Relaxed structures from a DFT study of an adatom of Ni on free-standing monolayer PdSe2 (pentagonal)

They can include metastable forms and reference structures, such as a clean host or a free molecule. Learned potentials proposed many of the starting structures, and made any amorphous part.

A slab (NiPd24Se48, charge -1, net moment 1 μB), relaxed in HSE06:
73
Lattice="17.0428 11.6918 0 -17.0428 11.6918 0 0 0 17" pbc="T T F"
Se -1.639 1.613 6.75
Se -2.968 4.442 7.247
Se -1.254 7.293 7.509
Se -6.987 7.276 7.646
Se -2.857 10.215 7.66
Se 10.11 13.052 7.706
Se 8.445 16.003 7.713
Se 2.771 4.214 7.788
Se 4.414 7.198 7.773
Se 10.134 7.261 7.824
Se 2.841 10.137 7.766
Se 8.542 10.143 7.798
Se -8.566 10.166 7.786
Se -6.94 13.115 7.77
Se -1.223 13.113 7.795
Se 4.438 13.069 7.849
Se -8.525 16.008 7.794
Pd -0.781 3.659 7.924
Se -12.666 13.017 7.854
Se 2.846 15.982 7.935
Se -2.786 16.061 7.886
Se 14.485 10.225 7.969
Se 4.428 18.906 8.034
Se -1.142 18.994 8.09
Pd -3.486 6.602 8.209
Se -14.222 10.039 8.193
Pd 13.583 12.463 8.221
Pd 10.711 15.333 8.292
Pd 2.162 6.484 8.414
Pd -6.316 9.488 8.418
Pd -0.646 9.473 8.379
Pd 5.004 3.573 8.547
Pd -9.141 6.538 8.525
Pd 7.898 6.539 8.53
Pd 5.051 9.432 8.518
Pd 10.791 9.505 8.516
Pd -9.15 12.398 8.534
Pd -3.459 12.42 8.473
Pd 7.911 12.369 8.516
Pd -6.297 15.337 8.529
Ni -0.537 0.904 8.553
Pd 2.217 12.352 8.559
Pd -0.6 15.302 8.645
Pd 5.075 15.28 8.625
Pd -3.41 18.286 8.631
Pd -11.949 9.431 8.748
Se -4.052 3.034 8.82
Pd -14.798 12.296 8.815
Pd 2.242 18.169 8.814
Se -0.107 5.784 8.936
Se -5.664 5.86 9.002
Se 1.26 2.809 9.091
Se 1.536 8.713 9.146
Se -4.083 8.788 9.098
Pd -0.476 21.138 9.088
Se 5.66 5.819 9.236
Se -5.678 11.701 9.19
Se -0.021 11.66 9.232
Se 11.44 11.759 9.193
Se -9.685 8.764 9.338
Se 7.277 8.762 9.261
Se -11.347 11.712 9.341
Se 5.697 11.657 9.274
Se -9.786 14.624 9.255
Se -4.083 14.634 9.27
Se 7.324 14.602 9.264
Se -5.658 17.569 9.279
Se -4.029 20.547 9.285
Se 1.61 14.557 9.367
Se 5.744 17.492 9.399
Se 0.009 17.483 9.512
Se 1.711 20.334 9.754
Se -16.666 11.471 10.25

A slab (NiPd24Se48, charge -2), relaxed in HSE06:
73
Lattice="17.0428 11.6918 0 -17.0428 11.6918 0 0 0 17" pbc="T T F"
Se -1.556 1.668 6.781
Se -2.966 4.47 7.329
Se -1.251 7.314 7.645
Se -6.996 7.286 7.724
Se 14.84 10.472 7.71
Se 10.088 13.065 7.707
Se 2.79 4.256 7.761
Se 4.402 7.223 7.807
Se 10.127 7.233 7.793
Se -2.852 10.226 7.838
Se 8.501 10.168 7.753
Se -12.649 13.024 7.796
Se -6.924 13.103 7.839
Se -8.502 16.009 7.801
Se 8.416 16.016 7.775
Se -8.563 10.162 7.854
Se 2.813 10.164 7.9
Pd -0.771 3.662 7.971
Se -1.227 13.118 8.025
Se 4.409 13.083 7.999
Pd 13.564 12.512 8.132
Se -2.764 16.034 8.058
Se 2.822 15.983 8.13
Se 4.401 18.908 8.167
Se -1.181 18.999 8.246
Pd -3.489 6.614 8.31
Se -14.24 10.023 8.272
Ni 16.318 12.032 8.333
Pd 10.692 15.343 8.322
Pd 10.76 9.484 8.417
Pd 5.012 3.585 8.512
Pd 2.166 6.501 8.473
Pd 7.891 6.54 8.509
Pd -6.323 9.488 8.52
Pd 7.901 12.379 8.548
Pd -9.151 6.548 8.606
Pd 5.041 9.443 8.577
Pd -0.646 9.476 8.554
Pd -9.151 12.401 8.563
Pd -6.295 15.337 8.596
Pd -3.473 12.419 8.658
Pd -3.445 18.268 8.717
Pd -11.958 9.445 8.819
Pd -14.795 12.314 8.76
Pd 2.205 12.361 8.751
Pd 5.07 15.288 8.763
Se -4.081 3.037 8.855
Pd -0.595 15.303 8.869
Se 1.316 2.844 9.037
Se -0.094 5.779 9.033
Pd 2.231 18.186 8.994
Se -5.675 5.853 9.064
Se 11.471 11.706 9.096
Se -4.035 20.573 9.096
Pd -0.474 21.15 9.128
Se 5.661 5.819 9.236
Se -4.104 8.78 9.234
Se 7.286 8.768 9.238
Se -9.79 14.634 9.248
Se 1.546 8.705 9.276
Se -11.366 11.744 9.336
Se -5.709 11.7 9.309
Se 7.335 14.604 9.342
Se -5.699 17.586 9.32
Se -9.693 8.779 9.415
Se 5.712 11.649 9.36
Se -0.022 11.651 9.444
Se -4.108 14.637 9.426
Se 5.749 17.503 9.512
Se 1.618 14.563 9.592
Se -0.012 17.512 9.694
Se 1.707 20.37 9.899
Se -16.64 11.609 10.219

A slab (NiPd24Se48, charge -2), relaxed in HSE06:
73
Lattice="17.0428 11.6918 0 -17.0428 11.6918 0 0 0 17" pbc="T T F"
Se -1.549 1.665 6.778
Se -2.96 4.467 7.325
Se -1.247 7.313 7.644
Se -6.994 7.284 7.726
Se 14.848 10.469 7.708
Se 10.091 13.063 7.707
Se 2.794 4.254 7.763
Se 4.407 7.222 7.812
Se 10.13 7.23 7.795
Se -2.848 10.224 7.84
Se 8.504 10.166 7.755
Se -12.646 13.022 7.803
Se -6.921 13.101 7.844
Se -8.499 16.007 7.806
Se 8.419 16.014 7.779
Se -8.56 10.16 7.861
Se 2.818 10.164 7.908
Pd -0.765 3.659 7.97
Se -1.223 13.117 8.032
Se 4.412 13.082 8.009
Pd 13.57 12.508 8.128
Se -2.76 16.032 8.064
Se 2.826 15.981 8.143
Se 4.404 18.906 8.178
Pd -3.484 6.612 8.307
Se -14.236 10.023 8.282
Ni 16.326 12.03 8.328
Pd 10.695 15.34 8.321
Se -1.178 18.996 8.254
Pd 10.764 9.481 8.417
Pd 5.015 3.583 8.518
Pd 2.171 6.499 8.476
Pd 7.895 6.538 8.514
Pd -6.319 9.486 8.522
Pd -9.147 6.547 8.612
Pd 5.046 9.442 8.583
Pd -0.642 9.474 8.557
Pd -9.147 12.4 8.569
Pd 7.905 12.377 8.552
Pd -6.292 15.335 8.601
Pd -3.469 12.417 8.662
Pd -3.443 18.266 8.721
Se -4.077 3.033 8.849
Pd -11.954 9.443 8.828
Pd -14.792 12.314 8.767
Pd 2.208 12.36 8.761
Pd 5.074 15.286 8.774
Pd -0.592 15.302 8.878
Se 1.32 2.844 9.043
Se -0.091 5.777 9.031
Pd 2.234 18.185 9.004
Se -5.67 5.85 9.061
Se 11.477 11.704 9.093
Se -4.031 20.571 9.096
Pd -0.474 21.149 9.134
Se 5.665 5.818 9.241
Se -4.099 8.776 9.233
Se 7.291 8.766 9.242
Se 1.55 8.702 9.28
Se -11.362 11.743 9.344
Se -5.705 11.697 9.312
Se -9.786 14.633 9.254
Se 7.34 14.602 9.349
Se -5.697 17.585 9.323
Se -9.688 8.777 9.423
Se 5.717 11.647 9.368
Se -4.105 14.634 9.43
Se -0.02 11.648 9.451
Se 5.754 17.502 9.521
Se 1.621 14.561 9.603
Se -0.01 17.511 9.704
Se 1.707 20.371 9.906
Se -16.642 11.611 10.222

A slab (NiPd24Se48, charge +1, net moment 1 μB), relaxed in r2SCAN+rVV10:
73
Lattice="16.9274 11.692 0 -16.9274 11.692 0 0 0 18" pbc="T T F"
Se -1.719 1.649 7.537
Se -3.108 4.495 8.226
Ni 0.281 1.322 8.327
Se 2.901 4.295 8.307
Se -1.354 7.351 8.309
Se 14.143 10.14 8.378
Se 4.446 7.244 8.463
Se 2.834 10.191 8.504
Pd -0.845 3.711 8.563
Se 10.053 7.255 8.588
Se -2.907 10.219 8.62
Se 8.451 10.179 8.598
Se -1.242 13.086 8.614
Se 10.027 13.121 8.629
Se -8.473 15.996 8.639
Se -2.836 15.992 8.611
Se -1.179 18.886 8.561
Se -12.398 12.997 8.71
Se 4.439 13.106 8.679
Se 2.847 15.998 8.749
Se -6.912 7.272 8.802
Se -14.021 10.069 8.849
Se -6.877 13.081 8.759
Se 8.404 16.029 8.801
Se -8.494 10.159 8.887
Se 4.481 18.898 8.903
Pd 2.175 6.518 9.024
Pd 13.473 12.43 8.987
Pd -0.649 9.485 9.207
Pd 5.022 3.603 9.337
Pd 7.838 6.549 9.343
Pd -3.488 6.623 9.276
Pd 5.025 9.461 9.302
Pd 10.693 9.495 9.292
Pd -3.416 18.25 9.301
Pd -0.587 21.138 9.277
Pd -3.447 12.428 9.442
Pd 2.204 12.378 9.364
Pd 7.845 12.381 9.434
Pd -6.257 15.335 9.429
Pd -0.62 15.299 9.388
Pd 10.658 15.339 9.409
Pd -14.616 12.316 9.481
Pd 2.216 18.205 9.524
Se 1.401 2.947 9.602
Se -0.095 5.808 9.607
Pd -9.084 6.543 9.647
Pd -6.254 9.492 9.56
Pd -9.075 12.411 9.584
Pd 5.038 15.293 9.562
Pd -11.851 9.433 9.689
Se -3.98 2.959 9.845
Se 1.565 8.706 9.878
Se 5.59 5.864 10.039
Se 11.364 11.718 10.025
Se -3.987 20.517 9.973
Se -0.022 23.342 10.044
Se 7.234 8.773 10.096
Se -0.014 11.661 10.085
Se -5.628 17.588 10.101
Se -5.62 5.858 10.211
Se -4.001 8.81 10.204
Se 5.621 11.657 10.16
Se 1.576 14.581 10.189
Se -9.699 14.683 10.214
Se -4.032 14.668 10.194
Se -0.04 17.523 10.162
Se -5.634 11.732 10.285
Se 7.251 14.573 10.304
Se 1.538 20.41 10.255
Se -11.272 11.709 10.377
Se 5.643 17.491 10.431
Se -9.638 8.767 10.463

A slab (NiPd24Se48, charge +1, net moment 1 μB), relaxed in rev-vdW-DF2:
73
Lattice="17.0348 11.7633 0 -17.0348 11.7633 0 0 0 18" pbc="T T F"
Se -1.735 1.642 7.501
Se -3.145 4.532 8.141
Se -1.374 7.412 8.231
Se 2.956 4.33 8.257
Ni 0.235 1.393 8.373
Se 4.492 7.296 8.415
Se 14.246 10.203 8.355
Pd -0.863 3.763 8.472
Se 2.864 10.266 8.457
Se -1.192 18.979 8.532
Se 10.115 7.299 8.574
Se 8.505 10.244 8.567
Se -2.932 10.29 8.583
Se -1.256 13.168 8.583
Se 10.084 13.203 8.608
Se -8.528 16.088 8.641
Se -2.854 16.089 8.603
Se -12.486 13.084 8.72
Se 4.466 13.195 8.655
Se 2.87 16.1 8.74
Se -6.969 7.324 8.788
Se -6.927 13.165 8.763
Se 8.453 16.133 8.784
Se -14.101 10.13 8.875
Se -8.553 10.223 8.894
Se 4.503 19.021 8.922
Pd 2.203 6.565 8.956
Pd 13.553 12.507 8.967
Pd -3.514 6.667 9.22
Pd -0.657 9.547 9.154
Pd 5.061 3.632 9.341
Pd 7.889 6.589 9.337
Pd 5.059 9.522 9.274
Pd 10.759 9.55 9.274
Pd 2.218 12.454 9.337
Pd -3.44 18.356 9.298
Pd -0.591 21.238 9.258
Pd -3.469 12.502 9.434
Pd 7.892 12.456 9.419
Pd -6.298 15.427 9.439
Pd -0.625 15.385 9.379
Pd 10.722 15.432 9.385
Se -0.084 5.849 9.529
Pd -14.722 12.389 9.464
Pd 2.227 18.309 9.54
Se 1.388 2.986 9.554
Pd -6.294 9.549 9.558
Pd -9.133 12.487 9.606
Pd 5.071 15.386 9.564
Pd -9.144 6.582 9.656
Pd -11.923 9.49 9.727
Se -4.001 2.987 9.805
Se 1.568 8.752 9.823
Se 5.626 5.907 10.035
Se 11.438 11.781 10.014
Se -4.013 20.642 9.968
Se -0.028 23.46 10.007
Se 7.276 8.826 10.089
Se -0.011 11.722 10.064
Se -5.662 17.692 10.109
Se -5.642 5.886 10.188
Se -4.023 8.855 10.188
Se 5.655 11.726 10.155
Se 1.582 14.658 10.187
Se -9.765 14.77 10.248
Se -4.059 14.75 10.207
Se -0.046 17.617 10.172
Se -5.662 11.795 10.295
Se 7.297 14.655 10.306
Se 1.532 20.519 10.275
Se -11.341 11.781 10.408
Se -9.694 8.813 10.499
Se 5.684 17.588 10.456

A slab (NiPd24Se48, net moment 2 μB), relaxed in rev-vdW-DF2:
73
Lattice="17.0348 11.7633 0 -17.0348 11.7633 0 0 0 18" pbc="T T F"
Se -1.444 1.69 7.308
Se -2.925 4.53 7.745
Se -1.253 7.388 8.019
Se 10.112 13.174 8.025
Se 2.781 4.315 8.134
Se -6.972 7.348 8.072
Se 8.541 10.217 8.145
Se 8.446 16.133 8.098
Se 4.408 7.284 8.168
Se 10.15 7.303 8.223
Se 2.823 10.231 8.215
Se -8.571 10.256 8.189
Se -2.862 10.305 8.195
Se -12.729 13.116 8.242
Se -6.939 13.204 8.239
Se -8.522 16.114 8.197
Se 14.532 10.257 8.344
Se -1.226 13.207 8.345
Se 4.427 13.169 8.261
Se -2.791 16.15 8.423
Se 2.807 16.087 8.394
Se 4.404 19.019 8.393
Pd -0.731 3.728 8.495
Se -14.292 10.114 8.547
Pd 13.637 12.546 8.632
Se -1.117 19.067 8.603
Pd -3.493 6.671 8.741
Pd 10.718 15.443 8.713
Ni 16.219 11.967 8.833
Pd 4.986 3.615 8.941
Pd -9.148 6.598 8.942
Pd 2.164 6.566 8.888
Pd 7.897 6.589 8.94
Pd 5.059 9.515 8.948
Pd -6.329 9.561 8.914
Pd -0.639 9.557 8.942
Pd 10.796 9.568 8.902
Pd 7.923 12.46 8.895
Pd -9.183 12.488 8.969
Pd -3.477 12.506 9.045
Pd -6.308 15.437 9.027
Pd -11.992 9.505 9.111
Pd 2.219 12.443 9.07
Pd 5.068 15.389 9.055
Pd -14.933 12.403 9.152
Pd -0.598 15.395 9.228
Pd -3.411 18.392 9.158
Se -4.034 3.041 9.293
Pd 2.24 18.286 9.3
Se -5.691 5.903 9.518
Se -0.111 5.871 9.513
Se 11.447 11.841 9.548
Se 1.367 2.944 9.552
Pd -0.469 21.227 9.59
Se 5.653 5.862 9.669
Se -4.102 8.848 9.669
Se 1.57 8.791 9.7
Se 7.298 8.828 9.695
Se 5.716 11.743 9.724
Se -9.804 14.724 9.715
Se 7.334 14.694 9.693
Se -9.726 8.831 9.765
Se -0.013 11.742 9.834
Se -11.403 11.781 9.772
Se -5.718 11.774 9.754
Se 5.727 17.615 9.843
Se -5.684 17.685 9.797
Se -4.045 20.668 9.781
Se 1.638 14.648 9.941
Se -4.111 14.723 9.866
Se 0.03 17.577 10.119
Se 1.767 20.47 10.267
Se -16.71 11.564 10.692

A slab (NiPd24Se48, charge -1, net moment 1 μB), relaxed in r2SCAN+rVV10:
73
Lattice="16.9274 11.692 0 -16.9274 11.692 0 0 0 18" pbc="T T F"
Se -1.538 1.623 7.256
Se -2.947 4.461 7.738
Se -1.239 7.314 7.969
Se -6.933 7.293 8.086
Se -2.846 10.232 8.126
Se 10.055 13.082 8.14
Se 2.755 4.251 8.175
Se 4.385 7.221 8.193
Se 10.085 7.272 8.228
Se -8.527 10.184 8.212
Se 2.808 10.156 8.219
Se 8.486 10.165 8.216
Se -6.894 13.124 8.212
Se -8.47 16.023 8.205
Se 8.382 16.021 8.152
Se 14.535 10.328 8.319
Se -12.631 13.019 8.286
Se -1.204 13.123 8.275
Se 4.411 13.084 8.3
Se -2.76 16.062 8.347
Pd -0.752 3.651 8.422
Se 2.802 15.992 8.405
Se 4.389 18.914 8.471
Se -1.099 18.982 8.558
Pd -3.465 6.622 8.695
Se -14.185 10.045 8.662
Pd 13.492 12.497 8.689
Pd 10.643 15.355 8.773
Pd 2.145 6.503 8.873
Pd -6.284 9.503 8.885
Pd -0.641 9.484 8.872
Pd 10.738 9.514 8.926
Ni 16.183 11.993 8.858
Pd 4.96 3.583 8.968
Pd -9.086 6.553 8.978
Pd 7.849 6.551 8.954
Pd 5.021 9.446 8.968
Pd -9.11 12.411 8.976
Pd -3.443 12.43 8.961
Pd 7.863 12.386 8.967
Pd -6.255 15.348 8.982
Pd 2.201 12.361 9.051
Pd 5.038 15.293 9.093
Pd -3.373 18.291 9.082
Pd -11.894 9.448 9.192
Pd -14.795 12.319 9.242
Pd -0.59 15.302 9.157
Pd 2.228 18.172 9.321
Se -4.009 3.057 9.355
Se -0.126 5.799 9.441
Se 1.308 2.882 9.539
Se -5.642 5.882 9.507
Se -4.057 8.8 9.6
Se 11.372 11.753 9.642
Pd -0.453 21.097 9.586
Se 5.616 5.823 9.677
Se 1.54 8.719 9.651
Se 7.247 8.769 9.715
Se -5.664 11.71 9.686
Se -9.723 14.637 9.706
Se 7.288 14.612 9.743
Se -5.624 17.584 9.737
Se -3.963 20.563 9.693
Se -9.631 8.779 9.8
Se -11.309 11.723 9.805
Se -0.031 11.663 9.756
Se 5.659 11.662 9.753
Se -4.055 14.641 9.771
Se 1.617 14.557 9.899
Se 5.695 17.505 9.88
Se 0.001 17.476 10.053
Se 1.736 20.326 10.315
Se -16.618 11.505 10.744

A slab (NiPd24Se48, charge -1, net moment 1 μB), relaxed in rev-vdW-DF2:
73
Lattice="17.0348 11.7633 0 -17.0348 11.7633 0 0 0 18" pbc="T T F"
Se -1.537 1.628 7.262
Se -2.963 4.488 7.706
Se -1.249 7.365 7.937
Se -6.979 7.341 8.046
Se 2.778 4.287 8.134
Se -2.859 10.3 8.098
Se 10.123 13.162 8.116
Se 8.442 16.12 8.114
Se 4.411 7.27 8.162
Se 10.15 7.32 8.206
Se 2.832 10.221 8.192
Se 8.548 10.23 8.191
Se -8.575 10.251 8.166
Se -12.718 13.105 8.231
Se -6.939 13.209 8.182
Se -8.515 16.126 8.173
Se 14.658 10.41 8.291
Se -1.216 13.208 8.255
Se 4.437 13.164 8.27
Se -2.773 16.162 8.332
Pd -0.756 3.677 8.401
Se 2.821 16.088 8.375
Se 4.411 19.029 8.42
Se -1.111 19.099 8.543
Se -14.28 10.103 8.598
Pd -3.486 6.663 8.669
Pd 13.585 12.577 8.689
Pd 10.712 15.448 8.753
Pd 4.991 3.605 8.935
Pd 2.16 6.546 8.853
Pd -9.143 6.593 8.944
Pd 7.9 6.591 8.936
Pd -0.644 9.543 8.855
Pd -6.324 9.561 8.858
Pd 10.81 9.571 8.916
Ni 16.282 12.057 8.875
Pd -9.171 12.487 8.942
Pd -3.466 12.505 8.95
Pd 7.916 12.461 8.95
Pd 5.056 9.504 8.951
Pd 2.217 12.435 9.035
Pd -6.293 15.442 8.969
Pd -11.973 9.506 9.145
Pd 5.071 15.385 9.067
Pd -3.394 18.402 9.079
Pd -14.903 12.393 9.18
Pd -0.592 15.394 9.15
Pd 2.245 18.281 9.297
Se -4.036 3.079 9.357
Se -0.124 5.834 9.43
Se 1.311 2.896 9.511
Se -5.674 5.916 9.492
Se -4.088 8.849 9.587
Se 1.547 8.77 9.645
Se 11.453 11.819 9.645
Pd -0.45 21.22 9.574
Se 5.656 5.852 9.665
Se 7.291 8.818 9.71
Se 5.702 11.73 9.745
Se -5.699 11.776 9.678
Se -9.79 14.721 9.687
Se 7.332 14.699 9.729
Se -5.656 17.687 9.741
Se -3.987 20.686 9.693
Se -9.701 8.83 9.77
Se -0.025 11.729 9.754
Se -11.385 11.79 9.773
Se -4.086 14.725 9.775
Se 1.628 14.641 9.897
Se 5.735 17.61 9.855
Se 0.012 17.577 10.055
Se 1.757 20.45 10.298
Se -16.687 11.557 10.738

A slab (NiPd24Se48, charge -2), relaxed in rev-vdW-DF2:
73
Lattice="17.0348 11.7633 0 -17.0348 11.7633 0 0 0 18" pbc="T T F"
Se -1.484 1.635 7.277
Se -2.956 4.501 7.711
Se -1.235 7.38 8.025
Se -6.988 7.347 8.107
Se 10.084 13.164 8.091
Se 2.795 4.299 8.163
Se 4.415 7.287 8.214
Se 10.151 7.292 8.238
Se -8.569 10.243 8.25
Se 8.518 10.233 8.174
Se -2.85 10.313 8.234
Se -12.663 13.123 8.205
Se -8.495 16.116 8.233
Se 8.408 16.132 8.157
Se 2.816 10.245 8.318
Se 14.718 10.425 8.251
Se -6.909 13.204 8.263
Pd -0.761 3.688 8.427
Se 4.411 13.179 8.422
Se -1.208 13.222 8.463
Se -2.755 16.161 8.529
Pd 13.552 12.572 8.627
Se 2.805 16.096 8.593
Se 4.384 19.028 8.593
Pd -3.48 6.66 8.713
Se -14.261 10.097 8.703
Pd 10.692 15.445 8.738
Se -1.132 19.101 8.741
Pd 2.173 6.554 8.905
Pd -6.318 9.554 8.941
Pd 10.776 9.557 8.899
Ni 16.196 12.015 8.906
Pd 5.011 3.617 8.96
Pd -9.143 6.598 9.029
Pd 7.9 6.586 8.968
Pd -0.642 9.544 8.986
Pd 5.05 9.511 9.023
Pd -9.147 12.484 9.004
Pd 7.901 12.461 8.974
Pd -3.465 12.504 9.111
Pd -6.286 15.438 9.07
Pd -14.805 12.402 9.199
Pd 2.208 12.439 9.217
Pd 5.072 15.388 9.216
Pd -3.422 18.397 9.232
Se -4.056 3.062 9.321
Pd -11.958 9.507 9.257
Pd -0.586 15.398 9.38
Se 1.313 2.891 9.518
Se -0.102 5.821 9.49
Se -5.668 5.89 9.51
Pd 2.231 18.299 9.51
Se 11.448 11.805 9.586
Pd -0.468 21.269 9.645
Se 5.659 5.859 9.71
Se -4.092 8.827 9.677
Se 1.552 8.754 9.748
Se 7.3 8.82 9.724
Se -9.783 14.719 9.739
Se -4.027 20.706 9.712
Se 5.717 11.722 9.842
Se -11.373 11.812 9.801
Se -5.708 11.763 9.784
Se 7.353 14.694 9.794
Se -5.694 17.693 9.839
Se -9.681 8.834 9.873
Se -0.026 11.711 9.936
Se -4.103 14.719 9.938
Se 5.757 17.611 9.988
Se 1.632 14.636 10.118
Se -0.003 17.596 10.278
Se 1.73 20.504 10.436
Se -16.633 11.698 10.723
